Relaxed structures: YNi2In

Superlattices of YNi2In and PrNi2In were built with (100) interfaces. Each has n planes of Y and then n of Pr, and n was varied. Indices refer to the conventional cell of the ordered crystal (Pmma). Each stands free: its atoms and lattice relaxed, so the two kinds of layer share one in-plane lattice. The two pure crystals are given unstrained, in the same structure.

YNi2In (Pmma), relaxed in r2SCAN (our DFT code):
{"group": "Pmma", "cell": {"a": 5.062, "b": 3.987, "c": 6.991}, "sites": [["In", "2f", 0.25, 0.5, 0.3505], ["Ni", "2b", 0, 0.5, 0], ["Ni", "2e", 0.25, 0, 0.1101], ["Y", "2e", 0.25, 0, 0.7309]]}

PrNi2In (Pmma), spin-polarized, relaxed in PBEsol (VASP):
{"group": "Pmma", "cell": {"a": 5.104, "b": 4.009, "c": 6.949}, "sites": [["In", "2f", 0.25, 0.5, 0.3532], ["Ni", "2b", 0, 0.5, 0], ["Ni", "2e", 0.25, 0, 0.1127], ["Pr", "2e", 0.25, 0, 0.7335]]}

PrNi2In (Pmma), spin-polarized, relaxed in r2SCAN (our DFT code):
{"group": "Pmma", "cell": {"a": 5.161, "b": 4.079, "c": 7.065}, "sites": [["In", "2f", 0.25, 0.5, 0.3422], ["Ni", "2b", 0, 0.5, 0], ["Ni", "2e", 0.25, 0, 0.1084], ["Pr", "2e", 0.25, 0, 0.7266]]}
